Relaxed structures: Fm-3m HoAs(100) on I41/amd ThCl4(001)

9 cells of HoAs(100) on 2 of ThCl4(001), with [01-1] along [1-10]; the film is strained by −1.6% and −1.6% in the plane and +0.6% along its normal. The learned potential PET-MAD placed the film on the substrate, for up to three pairs of terminations. DFT then relaxed up to 6 Å on each side of the interface, with the rest of the substrate held and the rest of the film rigid, and the same atoms of each slab alone.

The interface (36 As, 80 Cl, 36 Ho and 20 Th atoms), relaxed in r2SCAN+rVV10:
172
Lattice="8.5036 8.5036 0 -8.5036 8.5036 0 0 0 43.2" pbc="T T F"
Cl -0.002 1.63 7.002
Cl 0.003 6.864 7
Cl -0.002 10.133 7.002
Cl 0.003 15.367 7
Cl -2.486 4.25 7.342
Cl 2.481 4.263 7.347
Cl -2.486 12.753 7.342
Cl 2.481 12.766 7.347
Th -0.003 4.249 7.962
Th -0.003 12.753 7.962
Cl -5.832 8.506 8.731
Cl -2.664 8.494 8.731
Cl 2.672 8.506 8.731
Cl 5.839 8.494 8.731
Th -8.5 8.5 9.343
Th 0.004 8.5 9.343
Cl 0.002 2.592 10.174
Cl -0.003 5.904 10.175
Cl 0.002 11.096 10.174
Cl -0.003 14.408 10.175
Cl -4.263 5.819 10.586
Cl 4.24 5.818 10.586
Cl -4.248 11.18 10.578
Cl 4.256 11.18 10.578
Th -4.25 8.503 11.171
Th 4.254 8.503 11.171
Cl -6.897 8.503 11.783
Cl -1.603 8.506 11.783
Cl 1.607 8.503 11.783
Cl 6.9 8.506 11.783
Cl -1.587 4.252 12.491
Cl 1.587 4.252 12.491
Cl -1.587 12.755 12.491
Cl 1.587 12.755 12.491
Th -4.252 4.252 13.063
Th 4.252 4.252 13.063
Cl -4.252 6.916 13.635
Cl 4.252 6.916 13.635
Cl -4.252 10.091 13.635
Cl 4.252 10.091 13.635
Cl 0 1.587 14.363
Cl 0 6.916 14.363
Cl 0 10.091 14.363
Cl 0 15.42 14.363
Th 0 4.252 14.934
Th 0 12.755 14.934
Cl -2.664 4.252 15.506
Cl 2.664 4.252 15.506
Cl -2.664 12.755 15.506
Cl 2.664 12.755 15.506
Cl -5.839 8.504 16.234
Cl -2.664 8.504 16.234
Cl 2.664 8.504 16.234
Cl 5.839 8.504 16.234
Th 0 0 16.806
Th 0 8.504 16.806
Cl 0 2.664 17.378
Cl 0 5.839 17.378
Cl 0 11.168 17.378
Cl 0 14.343 17.378
Cl -4.252 5.839 18.106
Cl 4.252 5.839 18.106
Cl -4.252 11.168 18.106
Cl 4.252 11.168 18.106
Th -4.252 8.504 18.677
Th 4.252 8.504 18.677
Cl -6.916 8.504 19.249
Cl -1.587 8.504 19.249
Cl 1.587 8.504 19.249
Cl 6.916 8.504 19.249
Cl -1.603 4.239 19.942
Cl 1.606 4.259 19.941
Cl 1.593 12.747 19.945
Cl -1.59 12.753 19.944
Th -4.25 4.318 20.569
Th -4.249 12.689 20.568
Cl 4.412 6.875 21.139
Cl -4.103 6.986 21.106
Cl -4.386 10.021 21.107
Cl 4.092 10.133 21.144
Cl -0.157 1.59 21.81
Cl 0.171 6.904 21.81
Cl 0.227 10.098 21.83
Cl -0.238 15.402 21.823
Th 0.004 12.75 22.343
Th 0.004 4.248 22.354
Cl -2.641 12.222 22.93
Cl 2.643 13.311 22.923
Cl 2.685 4.001 22.971
Cl -2.68 4.486 22.974
Cl 3.253 7.338 24.19
Th 0.904 8.45 24.202
Th 7.635 8.542 24.204
Cl 5.272 9.626 24.196
Cl -6.761 8.475 24.661
Cl -1.705 8.523 24.666
Cl 0.954 11.251 24.693
Cl -0.896 14.241 24.7
Cl -0.444 2.764 24.753
Cl 0.462 5.725 24.75
As 1.384 8.498 27.123
As 7.167 8.49 27.125
Ho 4.276 8.495 27.2
As 4.279 5.655 27.332
As 4.273 11.334 27.334
Ho -1.382 2.881 27.445
Ho 1.429 5.604 27.441
Ho -6.971 8.491 27.448
As -4.228 8.494 27.4
As -1.419 11.33 27.412
As 1.468 14.162 27.413
As 1.489 2.826 27.456
Ho -4.233 5.653 27.543
As -1.441 5.66 27.46
Ho -1.484 8.498 27.451
Ho -4.222 11.335 27.542
Ho 1.432 11.383 27.45
Ho -1.384 14.109 27.454
Ho 4.277 5.676 30.243
As 4.276 8.494 30.16
Ho 4.275 11.312 30.243
As -1.393 2.805 30.293
Ho 1.441 2.823 30.292
As -4.231 5.655 30.34
Ho -1.392 5.661 30.294
As 1.443 5.679 30.291
As -7.075 8.492 30.302
Ho -4.227 8.494 30.298
As -1.379 8.495 30.303
Ho 1.442 8.494 30.269
Ho 7.11 8.493 30.269
As -4.223 11.333 30.339
Ho -1.389 11.327 30.28
As 1.443 11.31 30.299
As -1.394 14.181 30.3
Ho 1.439 14.164 30.281
Ho -1.393 2.824 33.186
As 1.442 2.825 33.154
Ho -4.227 5.658 33.186
As -1.393 5.66 33.154
Ho 1.442 5.658 33.186
As 4.276 5.66 33.154
Ho -7.062 8.493 33.186
As -4.227 8.494 33.154
Ho -1.393 8.493 33.186
As 1.442 8.494 33.154
Ho 4.276 8.493 33.186
As 7.111 8.494 33.154
Ho -4.227 11.327 33.186
As -1.393 11.329 33.154
Ho 1.442 11.327 33.186
As 4.276 11.329 33.154
Ho -1.393 14.162 33.186
As 1.442 14.164 33.154
Ho 1.44 2.826 35.996
Ho -1.395 5.66 35.996
Ho 4.274 5.66 35.996
Ho -4.229 8.495 35.996
Ho 1.44 8.495 35.996
Ho 7.109 8.495 35.996
Ho -1.395 11.329 35.996
Ho 4.274 11.329 35.996
Ho 1.44 14.164 35.996
As -1.393 2.826 36.153
As -4.228 5.66 36.153
As 1.441 5.66 36.153
As -7.062 8.495 36.153
As -1.393 8.495 36.153
As 4.276 8.495 36.153
As -4.228 11.329 36.153
As 1.441 11.329 36.153
As -1.393 14.164 36.153

The slab of I41/amd ThCl4(001) alone (80 Cl and 20 Th atoms), relaxed in r2SCAN+rVV10:
100
Lattice="8.5036 8.5036 0 -8.5036 8.5036 0 0 0 32" pbc="T T F"
Cl -0.002 1.63 7.13
Cl 0.003 6.864 7.127
Cl -0.002 10.133 7.13
Cl 0.003 15.367 7.127
Cl -2.486 4.25 7.47
Cl 2.481 4.263 7.475
Cl -2.486 12.753 7.47
Cl 2.481 12.766 7.475
Th -0.003 4.249 8.089
Th -0.003 12.753 8.089
Cl -5.832 8.506 8.858
Cl -2.664 8.494 8.859
Cl 2.672 8.506 8.858
Cl 5.839 8.494 8.859
Th -8.5 8.5 9.471
Th 0.004 8.5 9.471
Cl 0.002 2.592 10.302
Cl -0.003 5.904 10.302
Cl 0.002 11.096 10.302
Cl -0.003 14.408 10.302
Cl -4.263 5.819 10.714
Cl 4.24 5.818 10.714
Cl -4.248 11.18 10.706
Cl 4.256 11.18 10.706
Th -4.25 8.503 11.299
Th 4.254 8.503 11.299
Cl -6.897 8.503 11.911
Cl -1.603 8.506 11.911
Cl 1.607 8.503 11.911
Cl 6.9 8.506 11.911
Cl -1.587 4.252 12.619
Cl 1.587 4.252 12.619
Cl -1.587 12.755 12.619
Cl 1.587 12.755 12.619
Th -4.252 4.252 13.191
Th 4.252 4.252 13.191
Cl -4.252 6.916 13.763
Cl 4.252 6.916 13.763
Cl -4.252 10.091 13.763
Cl 4.252 10.091 13.763
Cl 0 1.587 14.49
Cl 0 6.916 14.49
Cl 0 10.091 14.49
Cl 0 15.42 14.49
Th 0 4.252 15.062
Th 0 12.755 15.062
Cl -2.664 4.252 15.634
Cl 2.664 4.252 15.634
Cl -2.664 12.755 15.634
Cl 2.664 12.755 15.634
Cl -5.839 8.504 16.362
Cl -2.664 8.504 16.362
Cl 2.664 8.504 16.362
Cl 5.839 8.504 16.362
Th 0 0 16.934
Th 0 8.504 16.934
Cl 0 2.664 17.506
Cl 0 5.839 17.506
Cl 0 11.168 17.506
Cl 0 14.343 17.506
Cl -4.252 5.839 18.233
Cl 4.252 5.839 18.233
Cl -4.252 11.168 18.233
Cl 4.252 11.168 18.233
Th -4.252 8.504 18.805
Th 4.252 8.504 18.805
Cl -6.916 8.504 19.377
Cl -1.587 8.504 19.377
Cl 1.587 8.504 19.377
Cl 6.916 8.504 19.377
Cl -1.609 4.256 20.095
Cl 1.605 4.251 20.095
Cl -1.609 12.76 20.095
Cl 1.605 12.755 20.095
Th -4.254 4.253 20.707
Th 4.249 4.253 20.707
Cl -4.249 6.929 21.281
Cl 4.254 6.929 21.281
Cl -4.258 10.082 21.282
Cl 4.246 10.082 21.282
Cl -0.002 1.655 21.703
Cl 0.002 6.852 21.702
Cl -0.002 10.159 21.703
Cl 0.002 15.356 21.702
Th -0.004 4.254 22.553
Th -0.005 12.758 22.553
Cl -2.673 4.247 23.144
Cl 2.662 4.265 23.146
Cl -2.673 12.751 23.144
Cl 2.662 12.769 23.146
Th -0.011 8.505 23.927
Th 8.492 8.505 23.927
Cl -6.019 8.499 24.506
Cl -2.513 8.523 24.482
Cl 2.485 8.499 24.507
Cl 5.991 8.523 24.482
Cl -0.002 2.614 24.869
Cl -0.023 5.895 24.872
Cl -0.001 11.117 24.869
Cl -0.023 14.399 24.872

The strained slab of Fm-3m HoAs(100) alone (36 As and 36 Ho atoms), relaxed in r2SCAN+rVV10:
72
Lattice="8.5036 8.5036 0 -8.5036 8.5036 0 0 0 22.4" pbc="T T F"
As 1.446 2.822 6.805
As -1.389 5.656 6.805
As 4.281 5.656 6.805
As -4.223 8.491 6.805
As 1.446 8.491 6.805
As 7.115 8.491 6.805
As -1.388 11.325 6.805
As 4.281 11.325 6.805
As 1.446 14.16 6.805
Ho -1.389 2.822 6.977
Ho -4.223 5.656 6.977
Ho 1.446 5.656 6.977
Ho -7.058 8.491 6.977
Ho -1.389 8.491 6.977
Ho 4.28 8.491 6.977
Ho -4.223 11.325 6.977
Ho 1.446 11.325 6.977
Ho -1.389 14.16 6.977
Ho 1.447 2.82 9.747
Ho -1.388 5.654 9.747
Ho 4.281 5.654 9.747
Ho -4.222 8.489 9.747
Ho 1.447 8.489 9.747
Ho 7.116 8.489 9.747
Ho -1.388 11.324 9.747
Ho 4.281 11.324 9.747
Ho 1.447 14.158 9.747
As -1.388 2.82 9.79
As -4.222 5.655 9.79
As 1.447 5.655 9.79
As -7.057 8.489 9.79
As -1.388 8.489 9.79
As 4.281 8.489 9.79
As -4.222 11.324 9.79
As 1.447 11.324 9.79
As -1.388 14.158 9.79
As 1.448 2.818 12.643
As -1.387 5.653 12.643
As 4.282 5.653 12.643
As -4.221 8.487 12.643
As 1.448 8.487 12.643
As 7.117 8.487 12.643
As -1.387 11.322 12.643
As 4.282 11.322 12.643
As 1.448 14.156 12.643
Ho -1.387 2.817 12.674
Ho -4.221 5.651 12.674
Ho 1.448 5.651 12.674
Ho -7.056 8.486 12.674
Ho -1.387 8.486 12.674
Ho 4.282 8.486 12.674
Ho -4.221 11.32 12.674
Ho 1.448 11.32 12.674
Ho -1.387 14.155 12.674
Ho 1.446 2.819 15.484
Ho -1.389 5.653 15.484
Ho 4.28 5.653 15.484
Ho -4.223 8.488 15.484
Ho 1.446 8.488 15.484
Ho 7.115 8.488 15.484
Ho -1.389 11.322 15.484
Ho 4.28 11.322 15.484
Ho 1.446 14.157 15.484
As -1.387 2.819 15.64
As -4.222 5.654 15.64
As 1.447 5.654 15.64
As -7.056 8.488 15.64
As -1.387 8.488 15.64
As 4.282 8.488 15.64
As -4.222 11.322 15.64
As 1.447 11.322 15.64
As -1.387 14.157 15.64
